Relaxed structures from a DFT study of H at the Σ11 (113)[1-10] symmetric tilt grain boundary in fcc Cu

They can include metastable forms and reference structures, such as a clean host or a free molecule. Learned potentials proposed many of the starting structures, and made any amorphous part.

A slab (Cu176H), relaxed in r2SCAN with the first 24 atoms held:
177
Lattice="5.0567 -8.3857 0 5.0567 8.3857 0 0 0 35.59" pbc="T T F"
Cu 3.157 -3.975 16.061
Cu 5.686 -3.975 16.061
Cu 1.893 0.218 16.061
Cu 4.422 0.218 16.061
Cu 6.95 0.218 16.061
Cu 9.479 0.218 16.061
Cu 3.157 4.411 16.061
Cu 5.686 4.411 16.061
Cu 5.686 -6.247 17.254
Cu 1.893 -2.054 17.254
Cu 4.422 -2.054 17.254
Cu 6.95 -2.054 17.254
Cu 3.158 2.139 17.254
Cu 5.686 2.139 17.254
Cu 8.214 2.139 17.254
Cu 4.422 6.332 17.254
Cu 3.157 -3.977 18.452
Cu 5.686 -3.977 18.452
Cu 1.893 0.216 18.452
Cu 4.422 0.216 18.452
Cu 6.95 0.216 18.452
Cu 9.479 0.216 18.452
Cu 3.157 4.409 18.452
Cu 5.686 4.409 18.452
H 1.919 0.757 5.837
Cu 4.446 -4.357 6.513
Cu 6.975 -4.316 6.495
Cu 0.652 -0.168 6.486
Cu 3.186 -0.168 6.486
Cu 5.713 -0.175 6.514
Cu 8.237 -0.175 6.513
Cu 4.447 4.029 6.514
Cu 6.975 4.026 6.517
Cu 1.918 1.756 7.339
Cu 4.422 -6.646 7.444
Cu 3.182 -2.457 7.445
Cu 5.704 -2.448 7.438
Cu 8.245 -2.448 7.438
Cu 4.472 1.74 7.446
Cu 6.975 1.734 7.435
Cu 5.71 5.929 7.444
Cu 3.172 3.608 8.55
Cu 3.18 -4.769 8.568
Cu 5.716 -4.778 8.55
Cu 1.916 -0.596 8.589
Cu 4.433 -0.577 8.554
Cu 6.973 -0.576 8.57
Cu 9.512 -0.576 8.552
Cu 5.708 3.617 8.569
Cu 5.716 -7.041 9.596
Cu 1.913 -2.854 9.636
Cu 4.447 -2.853 9.631
Cu 6.97 -2.845 9.623
Cu 3.167 1.345 9.595
Cu 5.706 1.344 9.632
Cu 8.234 1.344 9.631
Cu 4.436 5.532 9.63
Cu 4.443 -5.135 10.711
Cu 6.967 -5.131 10.71
Cu 0.64 -0.94 10.718
Cu 3.179 -0.94 10.718
Cu 5.699 -0.939 10.71
Cu 8.235 -0.939 10.71
Cu 4.433 3.251 10.71
Cu 6.967 3.251 10.716
Cu 3.17 -3.224 11.786
Cu 5.7 -3.223 11.784
Cu 1.905 0.972 11.774
Cu 4.427 0.972 11.774
Cu 6.962 0.968 11.786
Cu 9.497 0.972 11.774
Cu 3.166 5.162 11.784
Cu 5.696 5.162 11.786
Cu 5.695 -5.514 12.873
Cu 1.901 -1.32 12.873
Cu 4.431 -1.322 12.876
Cu 6.958 -1.321 12.868
Cu 3.165 2.872 12.872
Cu 5.693 2.871 12.872
Cu 8.224 2.871 12.873
Cu 4.428 7.064 12.876
Cu 4.428 -3.605 13.928
Cu 6.955 -3.604 13.932
Cu 0.634 0.589 13.926
Cu 3.162 0.589 13.927
Cu 5.688 0.589 13.925
Cu 8.221 0.589 13.925
Cu 4.425 4.781 13.928
Cu 6.955 4.781 13.93
Cu 4.425 -5.893 15.047
Cu 3.161 -1.7 15.047
Cu 5.69 -1.699 15.047
Cu 8.216 -1.699 15.047
Cu 1.897 2.492 15.046
Cu 4.425 2.493 15.047
Cu 6.953 2.492 15.047
Cu 5.689 6.686 15.047
Cu 4.424 -5.895 19.461
Cu 3.16 -1.702 19.46
Cu 5.689 -1.702 19.462
Cu 8.217 -1.702 19.462
Cu 1.896 2.49 19.461
Cu 4.424 2.49 19.46
Cu 6.952 2.49 19.462
Cu 5.688 6.683 19.461
Cu 4.428 -3.607 20.587
Cu 6.956 -3.607 20.587
Cu 0.635 0.586 20.588
Cu 3.163 0.586 20.588
Cu 5.692 0.586 20.588
Cu 8.22 0.585 20.587
Cu 4.428 4.778 20.587
Cu 6.956 4.778 20.587
Cu 5.694 -5.52 21.635
Cu 1.902 -1.327 21.634
Cu 4.43 -1.327 21.635
Cu 6.959 -1.327 21.635
Cu 3.166 2.866 21.635
Cu 5.694 2.866 21.635
Cu 8.223 2.866 21.635
Cu 4.431 7.059 21.635
Cu 3.169 -3.23 22.735
Cu 5.698 -3.23 22.735
Cu 1.905 0.963 22.735
Cu 4.433 0.963 22.735
Cu 6.962 0.963 22.735
Cu 9.49 0.963 22.735
Cu 3.169 5.156 22.735
Cu 5.697 5.156 22.735
Cu 4.437 -5.139 23.798
Cu 6.965 -5.139 23.798
Cu 0.645 -0.946 23.798
Cu 3.172 -0.946 23.798
Cu 5.701 -0.946 23.798
Cu 8.23 -0.946 23.798
Cu 4.437 3.247 23.799
Cu 6.965 3.247 23.798
Cu 5.705 -7.047 24.888
Cu 1.913 -2.855 24.888
Cu 4.441 -2.855 24.887
Cu 6.97 -2.854 24.888
Cu 3.177 1.338 24.888
Cu 5.705 1.339 24.888
Cu 8.234 1.338 24.888
Cu 4.441 5.531 24.888
Cu 3.181 -4.767 25.963
Cu 5.709 -4.767 25.963
Cu 1.916 -0.574 25.964
Cu 4.445 -0.574 25.962
Cu 6.973 -0.574 25.963
Cu 9.502 -0.574 25.963
Cu 3.18 3.618 25.964
Cu 5.709 3.619 25.963
Cu 4.447 -6.692 27.035
Cu 3.183 -2.499 27.034
Cu 5.711 -2.499 27.034
Cu 8.24 -2.499 27.034
Cu 1.919 1.694 27.035
Cu 4.447 1.694 27.035
Cu 6.976 1.694 27.035
Cu 5.712 5.887 27.034
Cu 4.449 -4.381 28.159
Cu 6.978 -4.381 28.159
Cu 0.657 -0.188 28.159
Cu 3.186 -0.188 28.159
Cu 5.713 -0.188 28.157
Cu 8.242 -0.188 28.158
Cu 4.45 4.005 28.158
Cu 6.978 4.005 28.158
Cu 5.714 -6.286 29.087
Cu 1.921 -2.094 29.086
Cu 4.449 -2.093 29.086
Cu 6.978 -2.093 29.086
Cu 3.185 2.1 29.086
Cu 5.713 2.099 29.086
Cu 8.242 2.1 29.086
Cu 4.449 6.292 29.085

A slab (Cu176H), relaxed in r2SCAN with the first 24 atoms held:
177
Lattice="5.0567 -8.3857 0 5.0567 8.3857 0 0 0 35.59" pbc="T T F"
Cu 3.157 -3.975 16.061
Cu 5.686 -3.975 16.061
Cu 1.893 0.218 16.061
Cu 4.422 0.218 16.061
Cu 6.95 0.218 16.061
Cu 9.479 0.218 16.061
Cu 3.157 4.411 16.061
Cu 5.686 4.411 16.061
Cu 5.686 -6.247 17.254
Cu 1.893 -2.054 17.254
Cu 4.422 -2.054 17.254
Cu 6.95 -2.054 17.254
Cu 3.158 2.139 17.254
Cu 5.686 2.139 17.254
Cu 8.214 2.139 17.254
Cu 4.422 6.332 17.254
Cu 3.157 -3.977 18.452
Cu 5.686 -3.977 18.452
Cu 1.893 0.216 18.452
Cu 4.422 0.216 18.452
Cu 6.95 0.216 18.452
Cu 9.479 0.216 18.452
Cu 3.157 4.409 18.452
Cu 5.686 4.409 18.452
Cu 4.447 -4.372 6.507
Cu 6.975 -4.372 6.507
Cu 0.655 -0.179 6.507
Cu 3.183 -0.179 6.507
Cu 5.711 -0.179 6.507
Cu 8.239 -0.179 6.507
Cu 4.447 4.014 6.507
Cu 6.975 4.014 6.507
Cu 4.447 -6.659 7.431
Cu 3.183 -2.466 7.432
Cu 5.711 -2.466 7.432
Cu 8.24 -2.466 7.432
Cu 1.919 1.727 7.431
Cu 4.447 1.727 7.432
Cu 6.975 1.727 7.432
Cu 5.711 5.92 7.432
Cu 3.181 -4.778 8.56
Cu 5.709 -4.778 8.56
Cu 1.917 -0.585 8.56
Cu 4.445 -0.585 8.561
Cu 6.973 -0.585 8.56
Cu 9.502 -0.585 8.56
Cu 3.181 3.608 8.56
Cu 5.709 3.608 8.56
Cu 5.706 -7.045 9.624
Cu 1.914 -2.852 9.625
Cu 4.442 -2.852 9.624
Cu 6.971 -2.852 9.624
Cu 3.178 1.341 9.625
Cu 5.707 1.341 9.625
Cu 8.235 1.341 9.625
Cu 4.442 5.533 9.625
Cu 4.439 -5.135 10.71
Cu 6.967 -5.135 10.71
Cu 0.646 -0.943 10.71
Cu 3.174 -0.943 10.711
Cu 5.703 -0.942 10.71
Cu 8.231 -0.942 10.71
Cu 4.439 3.25 10.71
Cu 6.967 3.25 10.71
Cu 3.17 -3.226 11.783
Cu 5.698 -3.225 11.782
Cu 1.905 0.968 11.782
Cu 4.434 0.967 11.783
Cu 6.962 0.968 11.783
Cu 9.491 0.968 11.782
Cu 3.169 5.16 11.782
Cu 5.698 5.16 11.783
Cu 5.694 -5.515 12.871
Cu 1.901 -1.323 12.871
Cu 4.43 -1.323 12.871
Cu 6.958 -1.323 12.871
Cu 3.166 2.87 12.871
Cu 5.695 2.87 12.871
Cu 8.223 2.87 12.871
Cu 4.43 7.063 12.871
Cu 4.427 -3.605 13.928
Cu 6.955 -3.605 13.928
Cu 0.634 0.588 13.928
Cu 3.162 0.588 13.929
Cu 5.691 0.588 13.928
Cu 8.219 0.588 13.928
Cu 4.426 4.781 13.929
Cu 6.955 4.781 13.929
Cu 4.425 -5.893 15.046
Cu 3.161 -1.7 15.046
Cu 5.689 -1.7 15.046
Cu 8.217 -1.7 15.046
Cu 1.896 2.493 15.046
Cu 4.425 2.493 15.045
Cu 6.954 2.493 15.046
Cu 5.689 6.686 15.046
Cu 4.425 -5.895 19.462
Cu 3.162 -1.702 19.461
Cu 5.689 -1.702 19.459
Cu 8.217 -1.702 19.461
Cu 1.896 2.49 19.462
Cu 4.426 2.492 19.463
Cu 6.953 2.492 19.463
Cu 5.689 6.683 19.46
Cu 4.429 -3.608 20.587
Cu 6.957 -3.607 20.587
Cu 0.636 0.586 20.587
Cu 3.165 0.588 20.587
Cu 5.693 0.587 20.585
Cu 8.222 0.587 20.587
Cu 4.429 4.779 20.587
Cu 6.957 4.779 20.587
Cu 5.696 -5.519 21.637
Cu 1.904 -1.327 21.631
Cu 4.433 -1.326 21.633
Cu 6.959 -1.326 21.633
Cu 3.168 2.867 21.637
Cu 5.696 2.869 21.642
Cu 8.224 2.868 21.637
Cu 4.432 7.059 21.631
Cu 3.171 -3.229 22.732
Cu 5.699 -3.227 22.734
Cu 1.907 0.966 22.732
Cu 4.437 0.964 22.732
Cu 6.961 0.964 22.732
Cu 9.491 0.965 22.732
Cu 3.171 5.157 22.732
Cu 5.699 5.157 22.734
Cu 4.44 -5.133 23.802
Cu 6.966 -5.132 23.802
Cu 0.646 -0.945 23.792
Cu 3.175 -0.944 23.792
Cu 5.704 -0.943 23.799
Cu 8.232 -0.944 23.792
Cu 4.433 3.251 23.808
Cu 6.973 3.251 23.806
Cu 5.708 -7.045 24.881
Cu 1.918 -2.856 24.885
Cu 4.443 -2.85 24.885
Cu 6.971 -2.85 24.885
Cu 3.18 1.345 24.877
Cu 5.708 1.344 24.885
Cu 8.235 1.345 24.878
Cu 4.441 5.53 24.886
Cu 3.201 -4.759 25.989
Cu 5.711 -4.761 25.976
Cu 1.92 -0.582 25.95
Cu 4.442 -0.564 25.955
Cu 6.981 -0.564 25.956
Cu 9.504 -0.582 25.951
Cu 3.165 3.626 25.99
Cu 5.712 3.626 25.958
Cu 4.447 -6.699 27.016
Cu 3.194 -2.5 27.041
Cu 5.715 -2.478 27.025
Cu 8.236 -2.5 27.04
Cu 1.924 1.686 27.016
Cu 4.449 1.707 27.023
Cu 6.979 1.707 27.024
Cu 5.714 5.892 27.031
Cu 3.175 -0.182 28.143
Cu 5.716 -0.161 28.145
Cu 8.257 -0.182 28.141
Cu 4.45 -4.361 28.233
Cu 6.982 -4.359 28.229
Cu 0.659 -0.183 28.154
Cu 4.452 4.01 28.158
Cu 6.981 4.01 28.157
Cu 5.718 -6.313 29.082
Cu 1.924 -2.089 29.085
Cu 4.452 -2.037 29.088
Cu 6.982 -2.036 29.087
Cu 3.209 2.078 29.078
Cu 5.716 2.114 29.084
Cu 8.223 2.076 29.079
Cu 4.451 6.297 29.085
H 5.718 -4.67 29.418
